Relaxed structures from a DFT study of Be on Ga's site at the intrinsic stacking fault on (111) in GaAs (F-43m)

They can include metastable forms, forms that only their symmetry keeps from distorting, and reference structures, such as a clean host or a free molecule. Many lattices were held, and may come from another functional. Learned potentials proposed many of the starting structures, and made any amorphous part.

A periodic cell with the fault and no guest (14 As and 14 Ga atoms), relaxed in r2SCAN:
28
Lattice="4.0106 0 0 2.0053 3.4733 0 0 0 45.8763" pbc="T T T"
As 0 0 2.44
Ga 4.011 2.316 3.258
As 4.011 2.316 5.714
Ga 2.005 1.158 6.532
As 2.005 1.158 8.988
Ga 0 0 9.807
As 0 0 12.263
Ga 4.011 2.316 13.081
As 4.011 2.316 15.537
Ga 2.005 1.158 16.355
As 2.005 1.158 18.81
Ga 0 0 19.635
As 0 0 22.102
Ga 2.005 1.158 22.928
As 2.005 1.158 25.395
Ga 0 0 26.216
As 0 0 28.671
Ga 4.011 2.316 29.488
As 4.011 2.316 31.945
Ga 2.005 1.158 32.763
As 2.005 1.158 35.219
Ga 0 0 36.037
As 0 0 38.493
Ga 4.011 2.316 39.311
As 4.011 2.316 41.767
Ga 2.005 1.158 42.586
As 2.005 1.158 45.042
Ga 0 0 45.86

A periodic cell with the fault and a point defect at one site (96 As, 1 Be and 95 Ga atoms, charge -1), relaxed in r2SCAN:
192
Lattice="12.0318 -6.9465 0 0 13.8931 0 0 0 26.2312" pbc="T T T"
As 6.017 -3.474 2.443
As 10.026 -3.473 2.44
As 0 0 2.441
As 4.011 0 2.441
As 8.022 -0.001 2.442
As 2.005 3.473 2.441
As 6.016 3.473 2.441
As 10.026 3.473 2.443
As 0 6.947 2.443
As 4.01 6.947 2.442
As 8.02 6.946 2.443
As 2.005 10.419 2.44
Ga 8.022 -4.632 3.268
Ga 2.005 -1.159 3.265
Ga 6.016 -1.158 3.266
Ga 10.028 -1.158 3.267
Ga -0.001 2.316 3.265
Ga 4.012 2.316 3.265
Ga 8.02 2.315 3.268
Ga 2.005 5.788 3.266
Ga 6.015 5.788 3.268
Ga 10.027 5.789 3.266
Ga 0 9.263 3.267
Ga 4.011 9.263 3.267
As 8.025 -4.633 5.723
As 2.006 -1.157 5.718
As 6.016 -1.157 5.72
As 10.03 -1.16 5.723
As 0.001 2.315 5.718
As 4.01 2.315 5.718
As 8.018 2.314 5.723
As 2.006 5.788 5.72
As 6.013 5.787 5.723
As 10.027 5.789 5.72
As 0 9.266 5.722
As 4.011 9.265 5.722
Ga 8.022 -2.315 6.543
Ga 2.006 1.158 6.548
Ga 10.027 1.158 6.544
Ga 8.021 4.631 6.543
Ga 2.006 8.104 6.543
Ga 6.016 8.105 6.544
Ga 10.032 -5.79 6.551
Ga 4.01 -2.31 6.551
Ga 6.011 1.157 6.551
Ga 0.004 4.628 6.551
Ga 4.008 4.627 6.551
Ga 0.002 11.583 6.551
As 10.04 -5.794 9.002
As 4.009 -2.302 9.002
As 8.022 -2.316 8.993
As 2.005 1.158 8.989
As 6.003 1.153 9.002
As 10.026 1.158 8.995
As 0.011 4.623 9.002
As 4 4.623 9.002
As 8.021 4.631 8.994
As 2.005 8.105 8.993
As 6.016 8.104 8.995
As 0.002 11.592 9.002
Ga 6.012 -3.47 9.819
Ga 10.029 -3.474 9.821
Ga 8.016 0.002 9.818
Ga 6.014 3.472 9.821
Ga 10.032 3.477 9.818
Ga 0.001 6.941 9.819
Ga 4.01 6.941 9.818
Ga 8.027 6.949 9.818
Ga 2.006 10.423 9.821
Ga 0.016 0.009 9.875
Ga 3.996 0.009 9.875
Ga 2.006 3.456 9.875
As 6.002 -3.462 12.283
As 10.034 -3.477 12.283
As 8.004 0.006 12.282
As 0.131 0.076 12.328
As 3.88 0.076 12.327
As 2.005 3.322 12.327
As 6.008 3.469 12.284
As 10.04 3.485 12.282
As 0.003 6.929 12.282
As 4.007 6.929 12.282
As 8.038 6.953 12.282
As 2.005 10.428 12.283
Ga 10.084 -5.81 13.082
Ga 4 -2.254 13.082
Ga 8.025 -2.318 13.092
Ga 5.957 1.136 13.082
Be 2.006 1.157 13.098
Ga 10.026 1.157 13.094
Ga 0.048 4.591 13.082
Ga 3.962 4.591 13.082
Ga 8.017 4.628 13.092
Ga 2.005 8.109 13.092
Ga 6.015 8.104 13.094
Ga 0.01 11.639 13.081
As 2.005 1.158 15.411
As 10.038 -5.793 15.559
As 4.009 -2.303 15.559
As 8.022 -2.316 15.564
As 6.005 1.153 15.559
As 10.027 1.158 15.565
As 0.01 4.624 15.559
As 4.001 4.624 15.559
As 8.021 4.631 15.564
As 2.006 8.106 15.564
As 6.017 8.105 15.565
As 0.002 11.59 15.559
Ga 6.009 -3.467 16.375
Ga 10.033 -3.477 16.37
Ga 0.049 0.029 16.355
Ga 3.962 0.029 16.354
Ga 8.013 0.004 16.375
Ga 2.006 3.417 16.353
Ga 6.01 3.47 16.37
Ga 10.035 3.48 16.375
Ga 0.002 6.938 16.375
Ga 4.01 6.938 16.375
Ga 8.031 6.95 16.375
Ga 2.006 10.428 16.37
As 6.014 -3.473 18.836
As 10.029 -3.475 18.834
As 0.007 0.004 18.823
As 4.003 0.004 18.821
As 8.019 0 18.836
As 2.005 3.465 18.821
As 6.013 3.472 18.833
As 10.027 3.474 18.836
As 0 6.945 18.836
As 4.01 6.945 18.836
As 8.022 6.947 18.836
As 2.005 10.422 18.834
Ga 6.007 -1.153 19.644
Ga 2.005 5.778 19.644
Ga 10.035 5.794 19.645
Ga 8.022 -4.629 19.651
Ga 2.005 -1.153 19.652
Ga 10.025 -1.159 19.652
Ga 0.004 2.313 19.653
Ga 4.006 2.313 19.652
Ga 8.02 2.317 19.651
Ga 6.017 5.787 19.651
Ga 0.002 9.262 19.651
Ga 4.008 9.262 19.652
As 8.021 -4.631 22.114
As 2.005 -1.158 22.114
As 6.013 -1.157 22.109
As 10.026 -1.158 22.114
As 0 2.315 22.115
As 4.01 2.315 22.114
As 8.021 2.316 22.114
As 2.005 5.786 22.109
As 6.016 5.788 22.114
As 10.029 5.79 22.109
As 0 9.262 22.113
As 4.01 9.261 22.114
Ga 10.027 -5.789 22.934
Ga 4.011 -2.315 22.934
Ga 8.019 -2.314 22.932
Ga 2.005 1.157 22.935
Ga 6.015 1.158 22.934
Ga 10.026 1.158 22.934
Ga 0 4.631 22.934
Ga 4.01 4.63 22.934
Ga 8.023 4.632 22.932
Ga 2.005 8.101 22.932
Ga 6.016 8.104 22.934
Ga 0 11.578 22.934
As 10.026 -5.789 25.394
As 4.011 -2.317 25.393
As 8.02 -2.315 25.392
As 2.005 1.157 25.394
As 6.016 1.157 25.393
As 10.026 1.157 25.394
As 0 4.631 25.394
As 4.01 4.631 25.393
As 8.022 4.631 25.392
As 2.005 8.103 25.392
As 6.016 8.104 25.393
As -0.001 11.577 25.394
Ga 6.016 -3.474 26.217
Ga 10.026 -3.473 26.214
Ga 0 0 26.216
Ga 4.011 0 26.216
Ga 8.021 0 26.216
Ga 2.005 3.473 26.216
Ga 6.017 3.473 26.215
Ga 10.026 3.473 26.217
Ga 0 6.947 26.217
Ga 4.011 6.946 26.216
Ga 8.021 6.946 26.217
Ga 2.005 10.419 26.214

A periodic cell with the fault and a point defect at one site (96 As, 1 Be and 95 Ga atoms, charge -1), relaxed in r2SCAN:
192
Lattice="12.0318 -6.9465 0 0 13.8931 0 0 0 26.2312" pbc="T T T"
As 6.021 -3.476 2.449
As 10.029 -3.474 2.446
As 0.001 0 2.446
As 4.009 -0.001 2.446
As 8.022 0 2.443
As 2.004 3.472 2.446
As 6.012 3.47 2.449
As 10.027 3.475 2.446
As 4.011 6.946 2.443
As 8.023 6.946 2.446
As 0.001 6.952 2.448
As 2.006 10.422 2.446
Ga 8.027 -4.634 3.279
Ga 2.004 -1.157 3.278
Ga 6.017 -1.158 3.268
Ga 10.028 -1.157 3.268
Ga 0.001 2.314 3.278
Ga 4.006 2.312 3.279
Ga 8.022 2.316 3.268
Ga 2.006 5.789 3.268
Ga 6.017 5.788 3.268
Ga 10.029 5.79 3.278
Ga 0.001 9.268 3.279
Ga 4.012 9.262 3.268
As 8.036 -4.639 5.733
As 1.998 -1.153 5.727
As 6.016 -1.159 5.72
As 10.028 -1.158 5.72
As 0 2.306 5.727
As 3.997 2.307 5.733
As 8.022 2.316 5.72
As 2.005 5.788 5.72
As 6.017 5.788 5.72
As 10.035 5.793 5.727
As 0.001 9.279 5.733
As 4.011 9.263 5.72
Ga 4.003 -2.311 6.54
Ga 8.021 -2.319 6.539
Ga 6.014 1.16 6.539
Ga 10.031 1.159 6.539
Ga 0.001 4.622 6.54
Ga 4.012 4.627 6.539
Ga 8.03 4.635 6.54
Ga 2.002 8.105 6.539
Ga 6.02 8.107 6.539
Ga 10.038 -5.795 6.6
Ga 1.996 1.152 6.599
Ga 0.001 11.589 6.6
As 10.158 -5.865 9.039
As 4.003 -2.312 8.99
As 8.036 -2.327 8.991
As 1.874 1.082 9.039
As 5.999 1.151 8.991
As 10.03 1.176 8.991
As 0 4.622 8.99
As 3.997 4.619 8.991
As 8.028 4.635 8.99
As 2.003 8.122 8.991
As 6.034 8.097 8.991
As 0 11.729 9.039
Ga 6.013 -3.471 9.796
Ga 10.038 -3.534 9.788
Be 0.001 0 9.807
Ga 3.953 0.021 9.788
Ga 8.022 0 9.801
Ga 1.995 3.412 9.788
Ga 6.019 3.475 9.796
Ga 10.074 3.513 9.788
Ga 0.001 6.943 9.796
Ga 4.011 6.946 9.801
Ga 8.08 6.967 9.788
Ga 1.959 10.459 9.788
As 0 0 12.122
As 6.015 -3.473 12.269
As 10.028 -3.486 12.266
As 4 0.005 12.266
As 8.021 0 12.272
As 2.004 3.461 12.266
As 6.017 3.473 12.269
As 10.036 3.48 12.266
As 0 6.945 12.269
As 4.011 6.946 12.272
As 8.032 6.951 12.266
As 1.995 10.426 12.266
Ga 10.074 -5.817 13.068
Ga 4.004 -2.313 13.081
Ga 8.028 -2.322 13.087
Ga 1.957 1.129 13.068
Ga 6.007 1.154 13.087
Ga 10.028 1.166 13.087
Ga 0 4.624 13.081
Ga 4.003 4.624 13.087
Ga 8.027 4.634 13.081
Ga 2.003 8.113 13.087
Ga 6.024 8.101 13.087
Ga 0 11.633 13.068
As 10.035 -5.794 15.549
As 1.997 1.153 15.549
As 0 11.587 15.549
As 4.011 -2.315 15.557
As 8.023 -2.317 15.562
As 6.014 1.157 15.562
As 10.027 1.16 15.561
As 0 4.631 15.557
As 4.009 4.629 15.561
As 8.021 4.631 15.557
As 2.005 8.107 15.562
As 6.018 8.103 15.561
Ga 6.016 -3.473 16.38
Ga 10.03 -3.48 16.375
Ga 0 0 16.387
Ga 4.003 0.001 16.375
Ga 8.022 0 16.38
Ga 2.003 3.466 16.375
Ga 6.017 3.474 16.38
Ga 10.032 3.479 16.375
Ga 0.001 6.946 16.38
Ga 4.011 6.947 16.38
Ga 8.029 6.948 16.375
Ga 2.001 10.426 16.375
As 6.016 -3.473 18.84
As 10.027 -3.475 18.837
As 0 0 18.846
As 4.009 0 18.837
As 8.021 0 18.84
As 2.005 3.472 18.837
As 6.016 3.473 18.84
As 10.027 3.475 18.837
As 0 6.946 18.84
As 4.01 6.946 18.84
As 8.023 6.947 18.837
As 2.004 10.421 18.837
Ga 8.022 -4.631 19.658
Ga 2.006 -1.158 19.662
Ga 6.015 -1.157 19.658
Ga 10.027 -1.159 19.658
Ga 0 2.315 19.662
Ga 4.01 2.315 19.659
Ga 8.023 2.316 19.658
Ga 2.005 5.787 19.658
Ga 6.018 5.789 19.658
Ga 10.027 5.789 19.662
Ga 0 9.263 19.659
Ga 4.009 9.263 19.658
As 8.022 -4.631 22.118
As 2.006 -1.158 22.121
As 6.016 -1.158 22.118
As 10.027 -1.158 22.118
As 0 2.316 22.121
As 4.01 2.315 22.118
As 8.022 2.316 22.118
As 2.005 5.788 22.118
As 6.016 5.789 22.118
As 10.026 5.788 22.121
As 0 9.262 22.118
As 4.01 9.262 22.118
Ga 10.027 -5.789 22.942
Ga 4.012 -2.316 22.943
Ga 8.021 -2.316 22.941
Ga 2.006 1.158 22.942
Ga 6.016 1.158 22.941
Ga 10.027 1.158 22.941
Ga 0 4.632 22.943
Ga 4.011 4.631 22.941
Ga 8.021 4.63 22.943
Ga 2.005 8.104 22.941
Ga 6.016 8.105 22.941
Ga 0 11.578 22.942
As 10.027 -5.789 25.399
As 4.012 -2.316 25.4
As 8.022 -2.316 25.398
As 2.006 1.158 25.399
As 6.016 1.158 25.397
As 10.027 1.158 25.397
As 0 4.632 25.4
As 4.011 4.63 25.398
As 8.02 4.63 25.4
As 2.006 8.105 25.397
As 6.017 8.104 25.398
As 0 11.578 25.399
Ga 6.018 -3.474 26.225
Ga 10.027 -3.473 26.223
Ga 0.001 0 26.224
Ga 4.011 0 26.223
Ga 8.022 0 26.22
Ga 2.006 3.473 26.223
Ga 6.015 3.472 26.225
Ga 10.027 3.474 26.223
Ga 0.001 6.949 26.225
Ga 4.011 6.947 26.22
Ga 8.022 6.947 26.223
Ga 2.006 10.42 26.223

A periodic cell with the fault and a point defect at one site (96 As, 1 Be and 95 Ga atoms, charge -1), relaxed in r2SCAN:
192
Lattice="12.0318 -6.9465 0 0 13.8931 0 0 0 26.2312" pbc="T T T"
As 6.015 -3.473 2.435
As 10.027 -3.473 2.436
As 0 0 2.438
As 4.011 0 2.436
As 8.022 0 2.439
As 2.006 3.473 2.436
As 6.018 3.474 2.435
As 10.027 3.473 2.436
As 0 6.944 2.435
As 4.011 6.946 2.439
As 8.021 6.946 2.436
As 2.006 10.419 2.436
Ga 8.021 -4.631 3.257
Ga 2.006 -1.158 3.259
Ga 6.016 -1.158 3.261
Ga 10.028 -1.158 3.261
Ga 0.001 2.316 3.259
Ga 4.013 2.316 3.257
Ga 8.022 2.316 3.261
Ga 2.006 5.788 3.261
Ga 6.017 5.788 3.261
Ga 10.027 5.788 3.259
Ga 0.001 9.26 3.257
Ga 4.011 9.262 3.261
As 8.021 -4.631 5.715
As 2.006 -1.158 5.715
As 6.016 -1.159 5.718
As 10.028 -1.158 5.718
As 0 2.316 5.716
As 4.012 2.315 5.715
As 8.021 2.316 5.718
As 2.005 5.789 5.718
As 6.017 5.788 5.718
As 10.027 5.788 5.715
As 0.001 9.261 5.714
As 4.012 9.262 5.718
Ga 10.027 -5.789 6.539
Ga 4.01 -2.315 6.544
Ga 8.022 -2.316 6.542
Ga 2.007 1.158 6.539
Ga 6.016 1.157 6.542
Ga 10.028 1.159 6.542
Ga 0.001 4.63 6.544
Ga 4.011 4.63 6.542
Ga 8.023 4.631 6.544
Ga 2.006 8.105 6.542
Ga 6.018 8.104 6.542
Ga 0.001 11.577 6.538
As 10.028 -5.79 8.99
As 4.008 -2.314 8.997
As 8.023 -2.317 8.995
As 2.004 1.157 8.99
As 6.014 1.157 8.995
As 10.027 1.16 8.995
As 0 4.628 8.997
As 4.009 4.629 8.995
As 8.024 4.632 8.997
As 2.005 8.106 8.995
As 6.018 8.103 8.995
As 0 11.579 8.99
Ga 6.015 -3.473 9.823
Ga 10.027 -3.479 9.83
Ga 0.001 0 9.826
Ga 4.006 0.002 9.83
Ga 8.022 0 9.822
Ga 2.005 3.468 9.83
Ga 6.017 3.474 9.823
Ga 10.032 3.477 9.83
Ga 0 6.946 9.823
Ga 4.011 6.947 9.823
Ga 8.027 6.949 9.83
Ga 2.001 10.423 9.83
As 6.015 -3.473 12.285
As 10.028 -3.487 12.294
As -0.001 0 12.28
As 3.997 0.005 12.294
As 8.021 0 12.286
As 2.003 3.459 12.294
As 6.016 3.473 12.285
As 10.037 3.482 12.294
As 0 6.945 12.285
As 4.01 6.946 12.286
As 8.034 6.951 12.294
As 1.994 10.428 12.294
Ga 4.008 -2.315 13.116
Ga 8.025 -2.32 13.112
Ga 6.01 1.155 13.112
Ga 10.027 1.163 13.112
Ga -0.001 4.628 13.116
Ga 4.006 4.626 13.113
Ga 8.023 4.632 13.116
Ga 2.004 8.11 13.112
Ga 6.02 8.102 13.112
Ga 10.041 -5.798 13.169
Ga 1.989 1.148 13.169
Ga -0.001 11.595 13.169
As 10.157 -5.864 15.623
As 4.002 -2.31 15.579
As 8.034 -2.327 15.576
As 1.875 1.082 15.623
As 6 1.152 15.576
As 10.031 1.174 15.576
As 0 4.621 15.579
As 3.999 4.62 15.576
As 8.03 4.636 15.579
As 2.002 8.121 15.576
As 6.033 8.1 15.576
As 0 11.729 15.623
Ga 6.012 -3.47 16.382
Ga 10.035 -3.535 16.37
Be 0.001 0.001 16.386
Ga 3.954 0.024 16.37
Ga 8.022 0 16.382
Ga 1.997 3.412 16.37
Ga 6.021 3.476 16.381
Ga 10.076 3.512 16.37
Ga 0.001 6.941 16.381
Ga 4.011 6.947 16.382
Ga 8.079 6.97 16.37
Ga 1.957 10.458 16.37
As 0.001 0 18.678
As 6.018 -3.474 18.841
As 10.034 -3.481 18.834
As 4 -0.003 18.834
As 8.021 0 18.84
As 1.998 3.465 18.834
As 6.015 3.472 18.84
As 10.03 3.484 18.834
As 0 6.948 18.84
As 4.011 6.946 18.84
As 8.032 6.944 18.834
As 2.003 10.43 18.833
Ga 8.028 -4.635 19.648
Ga 6.008 -1.154 19.647
Ga 10.028 -1.167 19.647
Ga 1.957 -1.129 19.621
Ga 0.001 2.258 19.621
Ga 4.005 2.312 19.647
Ga 8.03 2.321 19.646
Ga 2.005 5.779 19.646
Ga 6.025 5.793 19.646
Ga 10.077 5.818 19.62
Ga 0.001 9.269 19.647
Ga 4.003 9.268 19.646
As 8.023 -4.632 22.112
As 1.998 -1.154 22.092
As 6.015 -1.157 22.11
As 10.027 -1.16 22.11
As 0 2.306 22.092
As 4.009 2.314 22.111
As 8.023 2.316 22.11
As 2.006 5.786 22.11
As 6.018 5.79 22.11
As 10.035 5.793 22.091
As 0 9.264 22.111
As 4.009 9.263 22.11
Ga 10.032 -5.792 22.925
Ga 4.002 -2.31 22.918
Ga 8.021 -2.317 22.928
Ga 2.001 1.155 22.925
Ga 6.016 1.159 22.927
Ga 10.029 1.157 22.927
Ga 0.001 4.62 22.918
Ga 4.013 4.63 22.927
Ga 8.032 4.637 22.917
Ga 2.004 8.103 22.927
Ga 6.017 8.106 22.928
Ga 0.001 11.583 22.925
As 10.027 -5.789 25.387
As 4.008 -2.314 25.382
As 8.021 -2.316 25.389
As 2.005 1.157 25.388
As 6.017 1.158 25.389
As 10.027 1.156 25.389
As 0.001 4.627 25.382
As 4.012 4.631 25.389
As 8.025 4.632 25.382
As 2.006 8.103 25.389
As 6.016 8.104 25.389
As 0.001 11.578 25.388
Ga 6.013 -3.472 26.206
Ga 10.028 -3.474 26.208
Ga 0.001 0 26.21
Ga 4.011 0 26.207
Ga 8.022 0 26.211
Ga 2.006 3.472 26.208
Ga 6.02 3.475 26.206
Ga 10.028 3.474 26.208
Ga 0.001 6.943 26.206
Ga 4.011 6.946 26.211
Ga 8.023 6.946 26.208
Ga 2.006 10.42 26.208

A periodic cell with the fault and a point defect at one site (96 As, 1 Be and 95 Ga atoms, charge -1), relaxed in r2SCAN:
192
Lattice="12.0318 -6.9465 0 0 13.8931 0 0 0 26.2312" pbc="T T T"
As 6.014 -3.471 2.428
As 10.028 -3.473 2.428
As 0.007 0.006 2.409
As 4.003 0.005 2.41
As 8.019 0.002 2.427
As 2.005 3.466 2.41
As 6.014 3.474 2.429
As 10.028 3.475 2.427
As -0.001 6.946 2.428
As 4.01 6.946 2.427
As 8.022 6.949 2.427
As 2.005 10.423 2.428
Ga 8.022 -4.628 3.245
Ga 2.005 -1.151 3.243
Ga 6.006 -1.151 3.236
Ga 10.025 -1.158 3.245
Ga 0.005 2.314 3.243
Ga 4.006 2.314 3.243
Ga 8.021 2.318 3.245
Ga 2.005 5.78 3.236
Ga 6.017 5.789 3.245
Ga 10.036 5.796 3.235
Ga 0.001 9.263 3.245
Ga 4.009 9.263 3.245
As 8.022 -4.63 5.707
As 2.006 -1.156 5.705
As 6.014 -1.155 5.7
As 10.026 -1.157 5.707
As 0.001 2.316 5.705
As 4.01 2.316 5.705
As 8.022 2.317 5.707
As 2.006 5.786 5.7
As 6.017 5.79 5.707
As 10.03 5.791 5.7
As 0.001 9.263 5.707
As 4.011 9.262 5.707
Ga 10.028 -5.788 6.526
Ga 4.011 -2.314 6.526
Ga 8.019 -2.313 6.524
Ga 2.006 1.159 6.527
Ga 6.016 1.159 6.525
Ga 10.028 1.159 6.527
Ga 0.001 4.631 6.525
Ga 4.011 4.631 6.525
Ga 8.025 4.634 6.524
Ga 2.006 8.102 6.524
Ga 6.017 8.105 6.527
Ga 0.001 11.579 6.526
As 10.028 -5.789 8.984
As 4.012 -2.316 8.984
As 8.022 -2.315 8.983
As 2.007 1.158 8.985
As 6.017 1.158 8.984
As 10.028 1.158 8.986
As 0.001 4.631 8.984
As 4.012 4.631 8.984
As 8.023 4.631 8.983
As 2.006 8.103 8.983
As 6.017 8.104 8.986
As 0.001 11.578 8.984
Ga 6.018 -3.473 9.813
Ga 10.028 -3.473 9.811
Ga 0.002 0 9.813
Ga 4.012 0 9.812
Ga 8.023 0 9.813
Ga 2.007 3.473 9.812
Ga 6.018 3.474 9.811
Ga 10.028 3.474 9.813
Ga 0.002 6.946 9.813
Ga 4.012 6.946 9.813
Ga 8.023 6.946 9.813
Ga 2.007 10.419 9.811
As 6.018 -3.473 12.282
As 10.029 -3.475 12.28
As 0.002 -0.001 12.281
As 4.012 -0.001 12.28
As 8.022 -0.002 12.281
As 2.007 3.472 12.28
As 6.017 3.472 12.28
As 10.027 3.473 12.281
As 0.003 6.946 12.282
As 4.011 6.945 12.281
As 8.023 6.945 12.281
As 2.007 10.419 12.28
Ga 10.028 -5.79 13.114
Ga 4.011 -2.316 13.114
Ga 8.024 -2.318 13.115
Ga 2.006 1.157 13.113
Ga 6.017 1.157 13.114
Ga 10.028 1.156 13.112
Ga 0.001 4.629 13.114
Ga 4.012 4.629 13.114
Ga 8.021 4.629 13.115
Ga 2.006 8.105 13.115
Ga 6.017 8.103 13.111
Ga 0.001 11.577 13.114
As 10.03 -5.791 15.579
As 4.012 -2.315 15.579
As 8.028 -2.319 15.582
As 2.007 1.157 15.578
As 6.016 1.156 15.579
As 10.028 1.157 15.577
As 0.003 4.628 15.579
As 4.011 4.629 15.579
As 8.018 4.627 15.581
As 2.007 8.109 15.582
As 6.017 8.103 15.576
As 0.002 11.578 15.579
Ga 6.018 -3.474 16.403
Ga 10.034 -3.478 16.414
Ga 0.003 0 16.411
Ga 4.01 0 16.412
Ga 8.023 -0.002 16.403
Ga 2.007 3.47 16.412
Ga 6.012 3.469 16.413
Ga 10.028 3.473 16.403
Ga 0.002 6.945 16.403
Ga 4.012 6.945 16.403
Ga 8.023 6.945 16.403
Ga 2.007 10.426 16.414
As 6.016 -3.473 18.853
As 10.041 -3.483 18.867
As 0.008 0.004 18.86
As 4.002 0.004 18.86
As 8.02 -0.002 18.854
As 2.005 3.462 18.86
As 6.002 3.464 18.866
As 10.027 3.473 18.854
As 0.001 6.944 18.853
As 4.009 6.944 18.854
As 8.022 6.945 18.854
As 2.006 10.435 18.867
Ga 8.024 -4.629 19.673
Ga 6.007 -1.154 19.674
Ga 10.026 -1.162 19.673
Ga 2.005 -1.146 19.732
Ga 0.011 2.308 19.733
Ga 4 2.309 19.732
Ga 8.019 2.317 19.673
Ga 2.005 5.778 19.674
Ga 6.017 5.784 19.673
Ga 10.035 5.793 19.674
Ga 0.005 9.262 19.673
Ga 4.007 9.262 19.673
As 8.037 -4.636 22.126
As 6.006 -1.153 22.126
As 10.039 -1.169 22.126
As 8.004 2.31 22.126
As 2.004 5.778 22.126
As 6.002 5.778 22.126
As 10.035 5.794 22.126
As 0.003 9.279 22.125
As 4.007 9.279 22.126
As 2.005 -1.007 22.175
As 0.13 2.24 22.175
As 3.88 2.24 22.175
Ga 10.084 -5.766 22.917
Ga 3.962 -2.277 22.917
Ga 8.016 -2.312 22.927
Be 2.006 1.158 22.935
Ga 5.958 1.181 22.918
Ga 10.026 1.158 22.93
Ga 0.008 4.57 22.917
Ga 4.001 4.57 22.917
Ga 8.026 4.634 22.927
Ga 2.005 8.098 22.927
Ga 6.016 8.105 22.929
Ga 0.048 11.616 22.917
As 2.005 1.159 25.229
As 10.036 -5.791 25.382
As 4.007 -2.304 25.382
As 8.021 -2.315 25.388
As 6.004 1.156 25.383
As 10.026 1.159 25.389
As 0.007 4.624 25.382
As 4.002 4.624 25.382
As 8.019 4.631 25.388
As 2.004 8.106 25.388
As 6.015 8.105 25.388
As 0.002 11.589 25.382
Ga 6.008 -3.467 26.196
Ga 10.032 -3.476 26.195
Ga 0.049 0.03 26.169
Ga 3.961 0.029 26.17
Ga 8.011 0.005 26.195
Ga 2.005 3.418 26.17
Ga 6.009 3.471 26.196
Ga 10.033 3.48 26.195
Ga 0 6.938 26.196
Ga 4.009 6.938 26.195
Ga 8.029 6.951 26.195
Ga 2.005 10.428 26.195
